Relaxed structures: R-3m LaCuO2(01-12) on P63/mmc YCuO2(11-20)

3 cells of LaCuO2(01-12) on 1 of YCuO2(11-20), with [01-1-1] along [1-100]; the film is strained by +0.7% and −1.3% in the plane and +0.1% along its normal. The learned potential PET-MAD placed the film on the substrate, for up to three pairs of terminations. DFT then relaxed up to 6 Å on each side of the interface, with the rest of the substrate held and the rest of the film rigid, and the same atoms of each slab alone.

The interface (40 Cu, 18 La, 80 O and 22 Y atoms), relaxed in r2SCAN+rVV10:
160
Lattice="6.0948 0 0 0 11.3472 0 0 0 50.4" pbc="T T F"
O 4.213 1.042 7.446
O 1.883 6.714 7.448
O 4.219 4.618 7.456
Y 6.092 5.678 7.512
O 1.874 10.29 7.459
Y 6.092 11.343 7.515
Cu 4.247 2.83 7.552
Cu 1.859 8.502 7.555
Y 3.046 0 9.015
Y 3.046 5.668 9.015
O 0.992 1.038 9.113
O 0.99 4.637 9.113
O 5.099 6.71 9.114
O 5.1 10.308 9.118
Cu 0.941 2.838 9.153
Cu 5.145 8.509 9.158
Cu 4.072 2.836 10.846
Cu 2.027 8.509 10.845
Y 0 0.001 10.907
O 4.061 1.022 10.861
O 4.062 4.65 10.864
Y 6.094 5.674 10.906
O 2.033 6.694 10.861
O 2.033 10.323 10.863
Y 3.047 0 12.624
O 1.016 1.024 12.624
Cu 1.016 2.837 12.624
O 1.016 4.649 12.624
Y 3.047 5.674 12.624
O 5.079 6.698 12.624
Cu 5.079 8.51 12.624
O 5.079 10.323 12.624
Y 0 0 14.383
O 4.063 1.024 14.383
Cu 4.063 2.837 14.383
O 4.063 4.649 14.383
Y 0 5.674 14.383
O 2.032 6.698 14.383
Cu 2.032 8.51 14.383
O 2.032 10.323 14.383
Y 3.047 0 16.143
O 1.016 1.024 16.143
Cu 1.016 2.837 16.143
O 1.016 4.649 16.143
Y 3.047 5.674 16.143
O 5.079 6.698 16.143
Cu 5.079 8.51 16.143
O 5.079 10.323 16.143
Y 0 0 17.902
O 4.063 1.024 17.902
Cu 4.063 2.837 17.902
O 4.063 4.649 17.902
Y 0 5.674 17.902
O 2.032 6.698 17.902
Cu 2.032 8.51 17.902
O 2.032 10.323 17.902
Y 3.047 0 19.662
O 1.016 1.024 19.662
Cu 1.016 2.837 19.662
O 1.016 4.649 19.662
Y 3.047 5.674 19.662
O 5.079 6.698 19.662
Cu 5.079 8.51 19.662
O 5.079 10.323 19.662
O 1.949 6.74 21.349
Y 0.026 0.024 21.396
O 4.092 1.029 21.424
O 3.996 4.658 21.435
Y 6.054 5.628 21.423
Cu 1.979 8.539 21.404
O 2.054 10.343 21.436
Cu 4.031 2.845 21.518
O 1.093 1.019 23.203
Cu 1.064 2.829 23.161
O 0.982 4.63 23.173
Y 2.959 5.827 23.182
O 5.097 6.675 23.191
Cu 5.189 8.464 23.172
O 5.148 10.264 23.173
Y 3.123 11.344 23.231
Cu 4.107 2.916 24.338
O 4.33 1.149 24.737
O 3.92 4.676 24.711
Cu 1.839 8.381 24.8
Y 0.12 11.213 24.809
O 2.124 10.172 24.885
Y 6 5.541 24.956
O 1.897 6.581 25.016
O 5.072 7.214 26.44
O 5.382 4.027 26.741
O 5.406 11.035 26.876
La 3.424 5.578 27.007
La 3.747 9.311 27.086
La 4.151 1.824 27.195
Cu 0.586 7.514 27.271
Cu 0.869 3.681 27.432
Cu 0.93 11.204 27.645
O 2.693 0.001 27.91
O 2.586 3.474 27.878
O 2.297 7.602 27.907
O 4.08 5.616 29.445
O 4.18 9.288 29.439
O 4.292 1.818 29.589
Cu 5.779 5.583 30.115
Cu 5.873 9.362 30.095
Cu 5.978 1.78 30.186
La 2.75 7.464 30.245
La 2.87 3.694 30.275
La 2.949 11.243 30.291
O 1.526 1.77 30.896
O 1.341 5.547 30.867
O 1.408 9.413 30.879
O 2.89 3.694 32.692
O 2.89 7.477 32.692
O 2.89 11.259 32.692
La 1.527 1.79 33.348
Cu 4.572 3.679 33.344
La 1.527 5.572 33.348
Cu 4.572 7.462 33.344
La 1.527 9.355 33.348
Cu 4.572 11.244 33.344
O 0.158 3.668 34.003
O 0.158 7.451 34.003
O 0.158 11.233 34.003
O 1.669 1.803 35.785
O 1.669 5.585 35.785
O 1.669 9.368 35.785
Cu 3.351 1.788 36.438
La 0.306 3.681 36.441
Cu 3.351 5.57 36.438
La 0.306 7.463 36.441
Cu 3.351 9.353 36.438
La 0.306 11.246 36.441
O 5.031 1.777 37.096
O 5.031 5.559 37.096
O 5.031 9.342 37.096
O 0.395 3.675 38.865
O 0.395 7.457 38.865
O 0.395 11.239 38.865
La 5.146 1.786 39.536
Cu 2.073 3.679 39.506
La 5.146 5.568 39.536
Cu 2.073 7.462 39.506
La 5.146 9.35 39.536
Cu 2.073 11.244 39.506
O 3.745 3.678 40.176
O 3.745 7.46 40.176
O 3.745 11.243 40.176
O 5.194 1.786 41.937
O 5.194 5.568 41.937
O 5.194 9.351 41.937
Cu 0.823 1.791 42.436
Cu 0.823 5.573 42.436
Cu 0.823 9.356 42.436
La 3.735 3.679 42.532
La 3.735 7.462 42.532
La 3.735 11.244 42.532
O 2.511 1.784 43.011
O 2.511 5.566 43.011
O 2.511 9.348 43.011

The strained slab of R-3m LaCuO2(01-12) alone (18 Cu, 18 La and 36 O atoms), relaxed in r2SCAN+rVV10:
72
Lattice="6.0948 0 0 0 11.3472 0 0 0 30.24" pbc="T T F"
O 5.338 3.704 6.957
O 5.336 7.485 6.957
O 5.338 11.267 6.958
La 4.12 1.812 7.484
Cu 0.927 3.703 7.533
La 4.117 5.595 7.483
Cu 0.925 7.486 7.533
La 4.117 9.377 7.482
Cu 0.927 11.268 7.534
O 2.643 3.702 8.04
O 2.642 7.486 8.04
O 2.643 11.269 8.04
O 4.105 1.812 9.84
O 4.105 5.595 9.838
O 4.105 9.377 9.838
Cu 5.776 1.813 10.491
La 2.695 3.703 10.471
Cu 5.775 5.595 10.49
La 2.696 7.486 10.471
Cu 5.775 9.377 10.489
La 2.696 11.268 10.472
O 1.348 1.812 11.137
O 1.347 5.595 11.137
O 1.347 9.377 11.137
O 2.822 3.71 12.92
O 2.822 7.492 12.92
O 2.822 11.275 12.92
La 1.459 1.806 13.576
Cu 4.504 3.695 13.572
La 1.459 5.588 13.576
Cu 4.504 7.477 13.572
La 1.459 9.37 13.576
Cu 4.504 11.26 13.572
O 0.089 3.684 14.231
O 0.089 7.466 14.231
O 0.089 11.249 14.231
O 1.601 1.819 16.013
O 1.601 5.601 16.013
O 1.601 9.383 16.013
Cu 3.283 1.804 16.665
La 0.238 3.697 16.669
Cu 3.283 5.586 16.665
La 0.238 7.479 16.669
Cu 3.283 9.368 16.665
La 0.238 11.261 16.669
O 4.963 1.793 17.324
O 4.963 5.575 17.324
O 4.963 9.357 17.324
O 0.327 3.69 19.092
O 0.327 7.473 19.092
O 0.327 11.255 19.092
Cu 2.005 3.695 19.734
Cu 2.005 7.478 19.734
Cu 2.005 11.26 19.734
La 5.078 1.801 19.763
La 5.078 5.584 19.763
La 5.078 9.366 19.763
O 3.677 3.694 20.404
O 3.677 7.476 20.404
O 3.677 11.259 20.404
O 5.126 1.801 22.164
O 5.126 5.584 22.164
O 5.126 9.366 22.164
Cu 0.755 1.806 22.663
Cu 0.755 5.589 22.663
Cu 0.755 9.371 22.663
La 3.667 3.695 22.759
La 3.667 7.477 22.759
La 3.667 11.26 22.759
O 2.443 1.799 23.238
O 2.443 5.582 23.238
O 2.443 9.364 23.238
